Relaxed structures: Pm-3m KZnF3(100) on I4/mmm Bi2O2Se(103)

4 cells of KZnF3(100) on 2 of Bi2O2Se(103), with [010] along [010]; the film is strained by +4.7% and −3.7% in the plane and +0.1% along its normal. The learned potential PET-MAD placed the film on the substrate, for up to three pairs of terminations. DFT then relaxed up to 6 Å on each side of the interface, with the rest of the substrate held and the rest of the film rigid, and the same atoms of each slab alone.

The strained slab of Pm-3m KZnF3(100) alone (60 F, 20 K and 20 Zn atoms), relaxed in r2SCAN+rVV10:
100
Lattice="3.8845 0 0 0 16.8887 0 0 0 32" pbc="T T F"
F 2.918 3.683 6.845
F 2.918 7.905 6.845
F 2.918 12.128 6.845
F 2.918 16.35 6.845
F 0.976 1.572 7.073
Zn 0.976 3.684 7.053
F 0.976 5.794 7.074
Zn 0.976 7.906 7.053
F 0.976 10.017 7.075
Zn 0.976 12.129 7.053
F 0.976 14.239 7.074
Zn 0.976 16.35 7.053
K 2.919 1.573 8.975
F 0.977 3.683 9.026
K 2.919 5.794 8.975
F 0.977 7.905 9.027
K 2.919 10.018 8.976
F 0.977 12.128 9.027
K 2.919 14.24 8.976
F 0.977 16.35 9.027
F 0.978 1.572 11.035
Zn 0.978 3.684 11.043
F 2.92 3.683 11.025
F 0.978 5.795 11.035
Zn 0.978 7.906 11.043
F 2.92 7.906 11.025
F 0.978 10.017 11.034
Zn 0.978 12.128 11.043
F 2.92 12.127 11.025
F 0.978 14.239 11.035
F 2.92 16.349 11.024
Zn 0.978 16.35 11.043
K 2.921 1.573 13.047
F 0.979 3.684 13.047
K 2.921 5.795 13.047
F 0.979 7.906 13.047
K 2.921 10.017 13.047
F 0.979 12.128 13.047
K 2.921 14.239 13.047
F 0.979 16.35 13.047
F 0.979 1.573 15.066
Zn 0.979 3.684 15.066
F 2.921 3.684 15.066
F 0.979 5.795 15.066
Zn 0.979 7.906 15.066
F 2.921 7.906 15.066
F 0.979 10.017 15.066
Zn 0.979 12.128 15.066
F 2.921 12.128 15.066
F 0.979 14.239 15.066
Zn 0.979 16.35 15.066
F 2.921 16.35 15.066
K 2.921 1.573 17.085
F 0.979 3.684 17.085
K 2.921 5.795 17.085
F 0.979 7.906 17.085
K 2.921 10.017 17.085
F 0.979 12.128 17.085
K 2.921 14.239 17.085
F 0.979 16.35 17.085
F 0.979 1.573 19.105
Zn 0.979 3.684 19.105
F 2.921 3.684 19.105
F 0.979 5.795 19.105
Zn 0.979 7.906 19.105
F 2.921 7.906 19.105
F 0.979 10.017 19.105
Zn 0.979 12.128 19.105
F 2.921 12.128 19.105
F 0.979 14.239 19.105
Zn 0.979 16.35 19.105
F 2.921 16.35 19.105
K 2.92 1.567 21.081
F 0.978 3.682 21.118
K 2.92 5.79 21.081
F 0.978 7.904 21.118
K 2.92 10.012 21.081
F 0.978 12.126 21.118
K 2.92 14.234 21.081
F 0.978 16.348 21.118
F 0.977 1.569 23.105
Zn 0.976 3.681 23.148
F 2.919 3.677 23.097
F 0.977 5.792 23.105
Zn 0.976 7.903 23.148
F 2.919 7.899 23.097
F 0.977 10.014 23.105
Zn 0.976 12.126 23.148
F 2.919 12.121 23.097
F 0.977 14.236 23.105
Zn 0.976 16.348 23.148
F 2.919 16.343 23.097
K 2.92 1.569 24.966
K 2.92 5.791 24.966
K 2.92 10.013 24.966
K 2.92 14.236 24.966
F 0.975 3.681 25.136
F 0.975 7.904 25.136
F 0.975 12.126 25.136
F 0.975 16.348 25.136

The interface (32 Bi, 60 F, 20 K, 32 O, 16 Se and 20 Zn atoms), relaxed in r2SCAN+rVV10:
180
Lattice="3.8845 0 0 0 16.8887 0 0 0 56" pbc="T T F"
O 1.914 6.685 7.354
O 3.856 15.13 7.354
Bi 1.919 4.446 7.883
Bi 3.861 12.89 7.883
Se 3.872 1.992 8.148
Se 1.93 10.436 8.148
Bi 3.804 7.522 8.187
Bi 1.862 15.966 8.187
O 3.864 5.377 8.692
O 1.922 13.822 8.692
O 1.933 4.138 10.078
O 3.875 12.583 10.078
Bi 1.938 1.848 10.481
Bi 3.88 10.293 10.481
Se 1.968 7.634 10.711
Se 0.026 16.078 10.711
Bi 3.873 4.982 11.031
Bi 1.931 13.427 11.031
O 3.877 2.798 11.499
O 1.934 11.242 11.499
O 1.942 1.405 12.863
O 0 9.85 12.863
Bi 0 7.597 13.398
Bi 1.942 16.041 13.398
Se 1.942 4.957 13.566
Se 0 13.402 13.566
Bi 0 2.318 13.733
Bi 1.942 10.763 13.733
O 0 0.065 14.269
O 1.942 8.509 14.269
O 0 7.169 15.674
O 1.942 15.614 15.674
Bi 0 4.916 16.21
Bi 1.942 13.361 16.21
Se 1.942 2.277 16.377
Se 0 10.721 16.377
Bi 1.942 8.082 16.545
Bi 0 16.527 16.545
O 1.942 5.829 17.08
O 0 14.274 17.08
O 0 4.489 18.486
O 1.942 12.933 18.486
Bi 0 2.236 19.021
Bi 1.942 10.68 19.021
Se 0 8.041 19.189
Se 1.942 16.485 19.189
Bi 1.942 5.402 19.356
Bi 0 13.846 19.356
O 1.942 3.149 19.892
O 0 11.593 19.892
O 0 1.809 21.297
O 1.942 10.253 21.297
Bi 1.942 8 21.833
Bi 0 16.444 21.833
Se 0 5.361 22
Se 1.942 13.805 22
Bi 1.942 2.721 22.168
Bi 0 11.166 22.168
O 1.942 0.469 22.703
O 0 8.913 22.703
O 1.883 7.53 24.083
O 0.062 15.976 24.081
Bi 1.842 5.343 24.617
Bi 0.106 13.79 24.616
Se 0.082 2.679 24.899
Se 1.867 11.122 24.898
Bi 2.025 0.011 25.05
Bi 3.802 8.453 25.052
O 3.804 6.194 25.516
O 2.028 14.641 25.511
O 1.811 4.926 26.907
O 0.137 13.371 26.904
Bi 1.526 2.699 27.421
Se 1.823 8.333 27.438
Bi 0.437 11.145 27.414
Se 0.125 16.779 27.434
Bi 3.825 5.839 27.747
Bi 2.008 14.287 27.746
O 3.727 3.63 28.276
O 2.108 12.081 28.281
F 1.022 5.95 30.325
F 1.014 14.409 30.328
F 1.144 1.852 30.448
K 2.938 8.268 30.519
F 0.892 10.29 30.453
K 2.987 16.709 30.529
K 2.98 3.851 30.735
K 2.946 12.295 30.723
Zn 1.061 1.798 32.422
Zn 1.02 6.039 32.358
F 2.962 6.051 32.393
F 1.005 8.125 32.399
Zn 0.98 10.241 32.423
Zn 1.022 14.483 32.362
F 2.964 14.495 32.394
F 1.038 16.571 32.402
F 3.006 1.785 32.506
F 1.032 3.931 32.52
F 2.92 10.233 32.508
F 1.01 12.378 32.514
F 1.046 1.782 34.432
F 1.021 6.049 34.409
K 2.955 8.123 34.439
F 0.998 10.227 34.432
F 1.023 14.493 34.41
K 2.974 16.569 34.441
K 2.972 3.928 34.469
K 2.957 12.37 34.467
Zn 1.022 1.803 36.432
F 2.965 1.803 36.432
F 1.022 3.914 36.432
Zn 1.022 6.025 36.432
F 2.965 6.025 36.432
F 1.022 8.136 36.432
Zn 1.022 10.248 36.432
F 2.965 10.248 36.432
F 1.022 12.359 36.432
Zn 1.022 14.47 36.432
F 2.965 14.47 36.432
F 1.022 16.581 36.432
F 1.022 1.803 38.451
K 2.965 3.914 38.451
F 1.022 6.025 38.451
K 2.965 8.136 38.451
F 1.022 10.248 38.451
K 2.965 12.359 38.451
F 1.022 14.47 38.451
K 2.965 16.581 38.451
Zn 1.022 1.803 40.47
F 2.965 1.803 40.47
F 1.022 3.914 40.47
Zn 1.022 6.025 40.47
F 2.965 6.025 40.47
F 1.022 8.136 40.47
Zn 1.022 10.248 40.47
F 2.965 10.248 40.47
F 1.022 12.359 40.47
Zn 1.022 14.47 40.47
F 2.965 14.47 40.47
F 1.022 16.581 40.47
F 1.022 1.803 42.489
K 2.965 3.914 42.489
F 1.022 6.025 42.489
K 2.965 8.136 42.489
F 1.022 10.248 42.489
K 2.965 12.359 42.489
F 1.022 14.47 42.489
K 2.965 16.581 42.489
Zn 1.02 1.804 44.496
F 2.961 1.803 44.504
F 1.02 3.916 44.496
Zn 1.02 6.026 44.496
F 2.961 6.025 44.504
F 1.02 8.138 44.496
Zn 1.02 10.248 44.496
F 2.961 10.247 44.504
F 1.02 12.361 44.496
Zn 1.02 14.47 44.496
F 2.961 14.47 44.504
F 1.02 16.583 44.496
F 1.019 1.802 46.509
F 1.019 6.024 46.509
F 1.019 10.246 46.509
F 1.019 14.468 46.509
K 2.96 3.912 46.563
K 2.96 8.134 46.563
K 2.96 12.356 46.563
K 2.96 16.578 46.563
Zn 1.017 1.804 48.492
F 1.015 3.915 48.467
Zn 1.017 6.026 48.492
F 1.015 8.137 48.467
Zn 1.017 10.248 48.492
F 1.015 12.359 48.467
Zn 1.017 14.47 48.492
F 1.015 16.581 48.467
F 2.96 1.802 48.672
F 2.96 6.024 48.672
F 2.96 10.246 48.672
F 2.96 14.468 48.672

The strained slab of Pm-3m KZnF3(100) alone (60 F, 20 K and 20 Zn atoms), relaxed in r2SCAN+rVV10:
100
Lattice="3.8845 0 0 0 16.8887 0 0 0 32" pbc="T T F"
F 1.028 1.788 6.863
F 1.03 6.013 6.864
F 1.028 10.235 6.865
F 1.026 14.456 6.865
K 2.973 3.9 7.035
K 2.974 8.12 7.037
K 2.972 12.343 7.036
K 2.974 16.567 7.036
Zn 1.03 1.789 8.851
F 2.971 1.788 8.905
F 1.03 3.901 8.895
Zn 1.03 6.012 8.852
F 2.971 6.006 8.904
F 1.03 8.123 8.896
Zn 1.03 10.234 8.852
F 2.972 10.23 8.905
F 1.029 12.346 8.896
Zn 1.029 14.457 8.852
F 2.972 14.453 8.905
F 1.028 16.568 8.896
F 1.031 1.79 10.883
K 2.976 3.901 10.921
F 1.032 6.012 10.883
K 2.974 8.123 10.92
F 1.032 10.234 10.883
K 2.974 12.346 10.921
F 1.03 14.456 10.884
K 2.974 16.567 10.921
Zn 1.032 1.792 12.896
F 2.975 1.792 12.896
F 1.032 3.903 12.896
Zn 1.032 6.015 12.896
F 2.975 6.015 12.896
F 1.032 8.126 12.896
Zn 1.032 10.237 12.896
F 2.975 10.237 12.896
F 1.032 12.348 12.896
Zn 1.032 14.459 12.896
F 2.975 14.459 12.896
F 1.032 16.57 12.896
F 1.032 1.792 14.915
K 2.975 3.903 14.915
F 1.032 6.015 14.915
K 2.975 8.126 14.915
F 1.032 10.237 14.915
K 2.975 12.348 14.915
F 1.032 14.459 14.915
K 2.975 16.57 14.915
Zn 1.032 1.792 16.934
F 2.975 1.792 16.934
F 1.032 3.903 16.934
Zn 1.032 6.015 16.934
F 2.975 6.015 16.934
F 1.032 8.126 16.934
Zn 1.032 10.237 16.934
F 2.975 10.237 16.934
F 1.032 12.348 16.934
Zn 1.032 14.459 16.934
F 2.975 14.459 16.934
F 1.032 16.57 16.934
F 1.032 1.792 18.953
K 2.975 3.903 18.953
F 1.032 6.015 18.953
K 2.975 8.126 18.953
F 1.032 10.237 18.953
K 2.975 12.348 18.953
F 1.032 14.459 18.953
K 2.975 16.57 18.953
Zn 1.029 1.793 20.96
F 2.971 1.792 20.968
F 1.029 3.905 20.96
Zn 1.029 6.015 20.96
F 2.971 6.014 20.968
F 1.029 8.128 20.96
Zn 1.029 10.237 20.96
F 2.971 10.237 20.968
F 1.029 12.35 20.96
Zn 1.029 14.459 20.96
F 2.971 14.459 20.968
F 1.029 16.572 20.96
F 1.029 1.791 22.974
K 2.97 3.901 23.027
F 1.029 6.013 22.974
K 2.97 8.123 23.027
F 1.029 10.235 22.974
K 2.97 12.345 23.027
F 1.029 14.457 22.974
K 2.97 16.567 23.027
F 1.025 3.904 24.931
F 1.025 8.126 24.931
F 1.025 12.348 24.931
F 1.025 16.57 24.931
Zn 1.027 1.793 24.956
Zn 1.027 6.015 24.956
Zn 1.027 10.237 24.956
Zn 1.027 14.459 24.956
F 2.969 1.791 25.137
F 2.969 6.013 25.137
F 2.969 10.235 25.137
F 2.969 14.457 25.137
